Relaxed point defects in Ba2ZrO4 (I4/mmm)

Each is one defect in a periodic cell, named by the atoms that it adds and removes. Nearby atoms may have rearranged, and its site needn't be the most stable one. Unless it was free, the lattice is the bulk crystal's, which may come from another functional.

One interstitial Au atom (AuBa18O36Zr9, charge +3), loosely relaxed in r2SCAN:
64
Lattice="-6.2947 -6.2947 -6.7371 -6.2947 6.2947 -6.7371 6.2947 -6.2947 -6.7371" pbc="T T T"
O -6.191 -6.114 -18.128
O -4.163 -8.281 -15.631
O -8.397 -4.156 -15.632
Ba -2.112 -10.448 -15.533
Ba -2.114 -6.324 -15.478
O -4.062 -4.174 -15.528
Ba -10.5 -2.085 -15.464
Ba -6.318 -2.088 -15.465
Ba -2.114 -2.018 -15.467
Ba -6.181 -6.208 -15.424
O -2.113 -8.418 -13.536
O -6.267 -4.185 -13.452
Zr -4.221 -4.154 -13.513
O -0.13 -2.068 -13.455
O -10.507 -0.041 -13.499
Zr -8.409 -0.033 -13.465
O -6.309 -0.043 -13.497
O -4.268 -6.269 -13.439
O -8.408 -2.149 -13.428
O -4.095 -2.068 -13.448
O -2.111 -4.453 -13.121
Ba -2.116 -10.328 -11.581
Ba -2.118 -6.766 -11.474
Ba -10.524 -2.047 -11.508
Ba -6.297 -2.046 -11.505
O 0.016 -8.442 -11.418
O -8.411 -0.049 -11.372
O -4.322 0.188 -11.394
O -4.135 -4.028 -11.294
O -0.086 -4.019 -11.295
Au -2.111 -3.85 -11.179
Ba -2.11 -1.037 -11.215
O -2.115 -2.858 -9.39
O 2.073 -6.33 -8.892
O -6.346 -1.98 -8.892
O -2.111 -6.44 -8.842
O -6.455 2.119 -8.794
Ba -4.242 -4.279 -8.672
Ba 0.009 -4.28 -8.671
Ba -4.342 0.08 -8.69
O -2.113 -0.072 -7.027
O -4.162 -2.097 -6.921
O -0.065 -2.095 -6.929
Zr -6.29 -6.256 -6.827
Zr 2.061 -6.257 -6.831
O 4.181 -6.137 -6.783
O -6.272 -4.168 -6.837
O 2.045 -4.168 -6.844
Zr -6.275 -2.095 -6.822
Zr 2.044 -2.093 -6.826
Zr -6.299 2.142 -6.779
Zr -2.114 2.083 -6.775
O -2.115 -4.212 -6.696
O -6.252 0.026 -6.698
O -4.251 2.106 -6.72
Zr -2.113 -2.129 -6.64
Ba -4.235 -4.223 -4.758
Ba 0.01 -4.223 -4.764
Ba -4.204 -0.007 -4.776
Ba -0.016 -0.001 -4.773
O 2.055 -2.151 -4.683
O -2.108 -1.974 -4.683
O -2.109 1.861 -4.705
O -0.002 -0.039 -2.152

One interstitial Au atom (AuBa18O36Zr9, charge +1), loosely relaxed in r2SCAN:
64
Lattice="-6.2947 -6.2947 -6.7371 -6.2947 6.2947 -6.7371 6.2947 -6.2947 -6.7371" pbc="T T T"
O -6.286 -6.18 -18.138
O -4.227 -8.347 -15.631
O -8.386 -4.199 -15.584
O -4.403 -4.198 -15.603
Ba -2.101 -6.384 -15.499
Ba -2.105 -2.009 -15.498
Ba -6.284 -6.239 -15.421
Ba -6.284 -2.157 -15.425
O -2.101 -4.202 -13.942
O -2.103 -8.512 -13.55
Zr -4.146 -4.196 -13.563
O -4.147 -6.304 -13.455
O -0.057 -6.304 -13.457
O -4.148 -2.092 -13.461
O -0.054 -2.093 -13.468
O -10.494 -0.021 -13.478
Zr -8.398 -0.017 -13.471
O -6.301 -0.018 -13.489
O -6.266 -4.202 -13.398
O -8.395 -2.114 -13.44
Ba -6.277 -2.086 -11.522
O -0.003 -8.514 -11.399
Ba -2.115 -6.984 -11.362
Ba -2.111 -1.397 -11.352
O -8.391 -0.009 -11.369
O -4.221 0.117 -11.402
O -4.124 -4.192 -11.344
Au -2.072 -4.191 -11.268
O -0.024 -4.187 -11.347
O 2.069 -6.336 -8.895
O -6.269 -2.062 -8.892
O -6.096 2.1 -8.87
O -2.108 -6.404 -8.824
Ba 4.197 -4.203 -8.765
O -2.108 -1.988 -8.82
Ba -4.149 -4.199 -8.698
Ba -0.054 -4.196 -8.693
Ba -4.217 0.058 -8.684
Ba -4.213 4.138 -8.688
O 2.035 -4.198 -6.857
Zr -6.267 -6.277 -6.82
Zr 2.06 -6.275 -6.824
O 4.192 -6.181 -6.807
O -6.238 -4.198 -6.846
O -2.105 -4.198 -6.783
Zr -6.266 -2.12 -6.817
Zr 2.06 -2.12 -6.823
Zr -6.351 2.097 -6.834
O -4.2 -2.085 -6.738
Zr -2.103 -2.084 -6.733
O -0.006 -2.088 -6.745
O -2.1 0.013 -6.697
O -4.225 2.092 -6.682
Zr -2.101 2.097 -6.704
Ba -4.209 -4.199 -4.766
Ba 0.009 -4.203 -4.769
Ba 4.193 -4.196 -4.826
Ba -4.219 -0.009 -4.783
Ba 0.017 -0.016 -4.785
Ba -4.223 4.197 -4.783
O 2.082 -2.222 -4.664
O -2.095 -2.085 -4.629
O -2.108 2.103 -4.616
O 0.024 -0.034 -2.157

One interstitial Au atom (AuBa18O36Zr9, charge +2, atomic moments summing to 0.9 μB), loosely relaxed in r2SCAN:
64
Lattice="-6.2947 -6.2947 -6.7371 -6.2947 6.2947 -6.7371 6.2947 -6.2947 -6.7371" pbc="T T T"
O -6.286 -6.16 -18.141
O -4.236 -8.323 -15.628
O -4.238 -4.181 -15.571
Ba -2.111 -10.47 -15.517
Ba -2.116 -6.338 -15.477
Ba -6.284 -6.248 -15.453
Ba -6.289 -2.109 -15.45
Ba -2.114 -2.025 -15.479
O -2.112 -8.478 -13.555
O -2.113 -4.187 -13.618
Zr -4.238 -4.179 -13.536
O -8.41 -2.093 -13.494
O -4.18 -6.281 -13.442
O -0.046 -6.281 -13.446
O -6.289 -4.18 -13.443
O -4.172 -2.08 -13.446
O -0.054 -2.081 -13.447
Ba -2.111 -10.471 -11.565
Ba -10.511 -2.051 -11.51
Ba -6.304 -2.049 -11.509
O 0 -8.499 -11.4
Ba -2.111 -6.964 -11.378
Ba -2.11 -1.374 -11.378
O -8.412 -0.014 -11.375
O -4.232 0.133 -11.403
O -4.157 -4.174 -11.327
Au -2.114 -4.167 -11.282
O -0.071 -4.175 -11.33
O -2.11 -6.302 -8.858
O 2.049 -6.339 -8.893
O -2.112 -2.088 -8.872
O -6.28 -2.028 -8.89
O -2.115 2.11 -8.872
O -6.287 2.114 -8.839
Ba -4.18 -4.179 -8.684
Ba -0.044 -4.183 -8.686
Ba -4.236 0.045 -8.719
Ba -4.234 4.186 -8.716
O -6.254 -4.182 -6.859
O 2.031 -4.182 -6.86
Zr -6.277 -6.259 -6.826
O -4.207 -6.296 -6.76
O -0.019 -6.297 -6.757
Zr 2.052 -6.259 -6.825
O 4.182 -6.171 -6.824
Zr -6.276 -2.102 -6.82
O -4.205 -2.069 -6.762
O -0.019 -2.068 -6.765
Zr 2.052 -2.103 -6.82
O -2.113 0.016 -6.784
Zr -6.283 2.115 -6.803
Zr -2.114 -6.29 -6.732
O -2.112 -4.183 -6.749
Zr -2.112 -2.076 -6.736
O -4.232 2.114 -6.708
Zr -2.113 2.114 -6.746
Ba -4.227 -4.182 -4.765
Ba 0.002 -4.18 -4.768
Ba -4.206 -0.015 -4.779
Ba -0.016 -0.016 -4.777
O 2.072 -2.205 -4.664
O -2.114 2.091 -4.657
O -2.111 -2.05 -4.647
O 0.021 -0.044 -2.157
